Relaxed structures: P63/mmc CaIn2P2(10-10) on Fdd2 Ba3P4(010)

2 cells of CaIn2P2(10-10) on 3 of Ba3P4(010), with [1-210] along [101]; the film is strained by +1.5% and −3.7% in the plane and +0.7% along its normal. The learned potential PET-MAD placed the film on the substrate, for up to three pairs of terminations. DFT then relaxed up to 6 Å on each side of the interface, with the rest of the substrate held and the rest of the film rigid, and the same atoms of each slab alone.

The interface (45 Ba, 28 Ca, 56 In and 116 P atoms), relaxed in r2SCAN+rVV10:
245
Lattice="3.0919 7.4118 0 -15.4596 7.4118 0 0 0 61.44" pbc="T T F"
Ba -4.43 3.88 6.855
P -7.542 5.068 6.923
P -1.358 5.068 6.923
Ba -13.706 11.292 6.855
Ba -7.522 11.292 6.855
P -10.634 12.479 6.923
P -12.39 8.542 8.198
P -6.206 8.542 8.198
P -0.022 8.542 8.198
P -12.406 6.246 8.253
P -6.222 6.246 8.253
P -0.038 6.246 8.253
Ba -9.234 7.273 8.484
Ba -3.05 7.273 8.484
Ba -12.326 14.685 8.484
P -4.471 2.287 9.597
P -13.747 9.699 9.597
P -7.563 9.699 9.597
Ba -1.422 3.569 9.798
Ba -10.697 10.981 9.798
Ba -4.513 10.981 9.798
Ba -12.314 7.348 11.35
Ba -6.131 7.348 11.35
Ba 0.053 7.348 11.35
P -9.14 5.961 11.456
P -2.956 5.961 11.456
P -12.232 13.373 11.456
P -7.768 4.859 12.805
P -1.584 4.859 12.805
P -10.86 12.271 12.805
P -1.584 2.552 12.917
Ba -4.635 3.706 12.861
P -10.86 9.964 12.917
P -4.676 9.964 12.917
Ba -13.911 11.118 12.861
Ba -7.727 11.118 12.861
P -2.962 1.435 14.254
Ba -15.406 7.489 14.339
Ba -9.222 7.489 14.339
Ba -3.039 7.489 14.339
P -12.238 8.847 14.254
P -6.054 8.847 14.254
Ba -7.676 3.784 15.938
Ba -1.493 3.784 15.938
Ba -10.768 11.195 15.938
P -10.692 5.141 16.022
P -4.508 5.141 16.022
P 1.676 5.141 16.022
P -9.314 6.258 17.359
P -3.13 6.258 17.359
Ba -12.365 7.412 17.415
Ba -6.181 7.412 17.415
Ba 0.003 7.412 17.415
P -12.406 13.67 17.359
P -0.038 1.153 17.472
P -9.314 8.565 17.472
P -3.13 8.565 17.472
P -1.416 2.271 18.808
P -10.692 9.683 18.808
P -4.508 9.683 18.808
Ba -4.584 3.628 18.893
Ba -13.86 11.04 18.893
Ba -7.676 11.04 18.893
Ba -9.222 7.334 20.492
Ba -3.039 7.334 20.492
Ba -12.314 14.746 20.492
P -12.238 5.977 20.577
P -6.054 5.977 20.577
P 0.13 5.977 20.577
P -4.676 4.859 21.913
P 1.508 4.859 21.913
P -7.768 12.271 21.913
P -4.676 2.552 22.026
Ba -7.727 3.706 21.97
Ba -1.543 3.706 21.97
P -13.952 9.964 22.026
P -7.768 9.964 22.026
Ba -10.819 11.118 21.97
P -2.997 8.851 23.34
P 0.152 1.449 23.377
Ba 0.02 7.486 23.444
P -9.124 8.842 23.407
Ba -12.236 7.511 23.459
Ba -6.186 7.408 23.565
Ba 1.637 3.922 24.938
P -10.641 12.522 24.913
Ba -4.63 3.783 25.075
P -1.416 5.115 25.148
Ba -7.455 11.19 25.064
P -7.56 5.087 25.47
Ba 3.063 7.389 26.279
P -12.425 6.11 26.37
Ba -3.087 7.515 26.371
P -0.054 6.256 26.532
P -0.11 8.528 26.525
P -6.098 8.569 26.646
Ba -9.131 7.485 26.706
P -6.134 6.253 26.766
P -12.346 8.367 26.77
P -13.9 9.717 27.49
Ba -10.497 10.944 27.713
P -4.476 2.223 27.927
Ba -1.522 3.474 27.898
P -7.329 9.803 27.996
Ba -4.295 10.937 28.469
In 1.89 5.339 28.984
In -12.25 7.533 29.541
In -14.587 8.94 29.87
P 1.731 7.719 30.249
P -8.856 12.554 30.337
P -10.389 9.039 30.426
P 0.212 3.979 30.491
In -11.447 11.642 30.705
Ca -7.738 9.898 31.052
Ca -0.53 6.564 31.635
Ca -2.117 2.775 31.714
Ca -9.665 6.41 31.669
P -5.683 11.235 32.539
In 2.966 7.115 32.557
P -7.296 7.536 32.636
P -2.818 5.336 32.68
P -1.301 9.038 32.736
In -13.989 10.863 32.743
In -9.951 13.201 32.732
In -11.518 9.411 32.781
In -4.603 3.919 33.849
In -7.031 5.264 33.783
In -5.508 8.965 33.775
P -0.327 1.974 33.883
P 1.22 5.739 33.892
P -11.268 7.148 33.936
In -3.081 7.604 33.855
P -9.717 10.886 33.893
Ca -1.216 4.63 35.02
Ca -8.819 8.274 35.004
Ca 0.324 8.333 35.047
Ca -7.267 11.903 34.98
P -3.524 3.48 36.235
P -8.09 5.692 36.239
P -1.978 7.186 36.235
In -12.319 7.668 36.218
In -14.753 8.915 36.224
P -6.544 9.398 36.239
In -10.773 11.374 36.218
In -13.207 12.621 36.224
P 0.41 3.836 37.402
In -3.816 5.812 37.416
In -6.25 7.063 37.421
P 1.956 7.542 37.402
P -10.478 9.043 37.4
In -2.27 9.518 37.416
In -4.704 10.769 37.421
P -8.932 12.749 37.4
Ca -1.942 2.731 38.578
Ca -9.67 6.441 38.579
Ca -0.396 6.437 38.578
Ca -8.124 10.147 38.579
In -11.546 9.521 39.737
In -13.98 10.768 39.742
In -10 13.227 39.737
In -12.434 14.474 39.742
P -2.751 5.332 39.753
P -7.317 7.545 39.757
P -1.205 9.038 39.753
P -5.771 11.251 39.757
P -0.363 1.983 40.92
In -4.589 3.959 40.934
In -7.022 5.21 40.939
P 1.183 5.689 40.92
P -11.251 7.19 40.918
In -3.043 7.665 40.934
In -5.477 8.916 40.939
P -9.705 10.896 40.918
Ca -1.169 4.584 42.096
Ca -8.897 8.294 42.097
Ca 0.377 8.29 42.096
Ca -7.351 11.999 42.097
P -3.524 3.48 43.271
P -8.09 5.692 43.275
P -1.978 7.186 43.271
In -12.319 7.668 43.255
In -14.753 8.915 43.26
P -6.544 9.398 43.275
In -10.773 11.374 43.255
In -13.207 12.621 43.26
P 0.41 3.836 44.438
P 1.956 7.542 44.438
P -10.478 9.043 44.436
P -8.932 12.749 44.436
In -3.816 5.812 44.452
In -6.25 7.063 44.457
In -2.27 9.518 44.452
In -4.704 10.769 44.457
Ca -1.942 2.731 45.614
Ca -9.67 6.441 45.615
Ca -0.396 6.437 45.614
Ca -8.124 10.147 45.615
P -2.751 5.332 46.79
P -7.317 7.545 46.793
P -1.205 9.038 46.79
In -11.546 9.521 46.773
In -13.98 10.768 46.778
P -5.771 11.251 46.793
In -10 13.227 46.773
In -12.434 14.474 46.778
P -0.363 1.983 47.957
In -4.589 3.959 47.97
In -7.022 5.21 47.975
P 1.183 5.689 47.957
P -11.251 7.19 47.954
In -3.043 7.665 47.97
In -5.477 8.916 47.975
P -9.705 10.896 47.954
Ca -1.114 4.542 49.154
Ca 0.432 8.248 49.154
Ca -8.955 8.336 49.152
Ca -7.409 12.042 49.152
P -3.553 3.482 50.328
P -8.065 5.693 50.325
P -2.007 7.188 50.328
P -6.519 9.399 50.325
In -12.352 7.614 50.358
In -14.723 8.974 50.363
In -10.806 11.319 50.358
In -13.177 12.68 50.363
P 0.441 3.867 51.476
In -3.809 5.776 51.516
In -6.258 7.105 51.51
P 1.987 7.572 51.476
P -10.513 9.013 51.476
In -2.263 9.482 51.516
In -4.712 10.811 51.51
P -8.967 12.719 51.476
Ca -1.774 2.649 52.525
Ca -0.228 6.355 52.525
Ca -9.842 6.521 52.523
Ca -8.296 10.227 52.523
P -2.569 5.259 53.891
P -7.499 7.609 53.893
P -1.023 8.965 53.891
P -5.954 11.315 53.893
In -4.578 3.919 54.618
In -7.027 5.237 54.592
In -3.032 7.625 54.618
In -5.481 8.942 54.592

The strained slab of P63/mmc CaIn2P2(10-10) alone (28 Ca, 56 In and 56 P atoms), relaxed in r2SCAN+rVV10:
140
Lattice="3.0919 7.4118 0 -15.4596 7.4118 0 0 0 38.4" pbc="T T F"
In -12.29 7.644 6.807
In -14.713 8.926 6.84
In -10.745 11.35 6.808
In -13.167 12.632 6.84
P 0.223 3.909 7.375
P 1.769 7.615 7.375
P -10.233 8.961 7.374
P -8.687 12.667 7.374
Ca -2.099 2.822 8.784
Ca -9.46 6.344 8.785
Ca -0.553 6.528 8.784
Ca -7.914 10.05 8.785
P -2.769 5.312 9.816
P -7.247 7.561 9.819
P -1.223 9.018 9.816
In -11.504 9.472 9.755
In -13.972 10.812 9.764
P -5.701 11.267 9.819
In -9.958 13.178 9.755
In -12.426 14.518 9.764
P -11.261 7.187 10.95
P -9.715 10.893 10.95
P -0.302 1.98 10.954
In -4.587 3.903 10.951
In -6.976 5.264 10.956
P 1.244 5.686 10.954
In -3.041 7.609 10.951
In -5.43 8.97 10.956
Ca -1.21 4.634 12.15
Ca -8.809 8.239 12.151
Ca 0.336 8.34 12.15
Ca -7.263 11.945 12.151
P -3.5 3.478 13.341
P -8.066 5.69 13.345
P -1.954 7.184 13.341
In -12.295 7.667 13.325
In -14.729 8.913 13.33
P -6.52 9.396 13.345
In -10.749 11.373 13.325
In -13.183 12.619 13.33
P 0.434 3.834 14.509
In -3.792 5.81 14.522
In -6.226 7.062 14.527
P 1.98 7.54 14.509
P -10.454 9.042 14.506
In -2.246 9.516 14.522
In -4.68 10.768 14.527
P -8.909 12.747 14.506
Ca -1.918 2.729 15.684
Ca -9.646 6.439 15.685
Ca -0.372 6.435 15.684
Ca -8.1 10.145 15.685
In -11.522 9.52 16.843
In -13.956 10.766 16.848
In -9.976 13.226 16.843
In -12.41 14.472 16.848
P -2.727 5.331 16.86
P -7.293 7.543 16.863
P -1.181 9.037 16.86
P -5.747 11.249 16.863
P -0.339 1.981 18.027
In -4.565 3.957 18.041
In -6.998 5.209 18.045
P 1.207 5.687 18.027
P -11.227 7.189 18.024
In -3.019 7.663 18.041
In -5.453 8.915 18.045
P -9.681 10.895 18.024
Ca -1.145 4.582 19.202
Ca -8.873 8.292 19.203
Ca 0.401 8.288 19.202
Ca -7.327 11.998 19.203
P -3.5 3.478 20.378
P -8.066 5.69 20.381
P -1.954 7.184 20.378
In -12.295 7.667 20.361
In -14.729 8.913 20.366
P -6.52 9.396 20.381
In -10.749 11.373 20.361
In -13.183 12.619 20.366
P 0.434 3.834 21.545
P 1.98 7.54 21.545
P -10.454 9.042 21.542
P -8.909 12.747 21.542
In -3.792 5.81 21.559
In -6.226 7.062 21.563
In -2.246 9.516 21.559
In -4.68 10.768 21.563
Ca -1.918 2.729 22.72
Ca -9.646 6.439 22.721
Ca -0.372 6.435 22.72
Ca -8.1 10.145 22.721
P -2.727 5.331 23.896
P -7.293 7.543 23.899
P -1.181 9.037 23.896
In -11.522 9.52 23.879
In -13.956 10.766 23.884
P -5.747 11.249 23.899
In -9.976 13.226 23.879
In -12.41 14.472 23.884
P -0.339 1.981 25.063
In -4.565 3.957 25.077
In -6.998 5.209 25.081
P 1.207 5.687 25.063
P -11.227 7.189 25.06
In -3.019 7.663 25.077
In -5.453 8.915 25.081
P -9.681 10.895 25.06
Ca -1.09 4.54 26.26
Ca 0.456 8.246 26.26
Ca -8.931 8.335 26.258
Ca -7.385 12.04 26.258
P -3.529 3.48 27.434
P -8.04 5.691 27.432
P -1.983 7.186 27.434
P -6.495 9.397 27.432
In -12.328 7.612 27.464
In -14.699 8.972 27.469
In -10.782 11.318 27.464
In -13.153 12.678 27.469
P 0.465 3.865 28.582
In -3.785 5.774 28.622
In -6.234 7.103 28.616
P 2.011 7.571 28.582
P -10.489 9.011 28.583
In -2.239 9.48 28.622
In -4.688 10.809 28.616
P -8.943 12.717 28.583
Ca -1.75 2.647 29.631
Ca -0.204 6.353 29.631
Ca -9.818 6.52 29.629
Ca -8.272 10.226 29.629
P -2.545 5.257 30.997
P -7.476 7.608 30.999
P -0.999 8.963 30.997
P -5.93 11.314 30.999
In -4.554 3.917 31.725
In -7.003 5.235 31.698
In -3.008 7.623 31.725
In -5.457 8.941 31.698
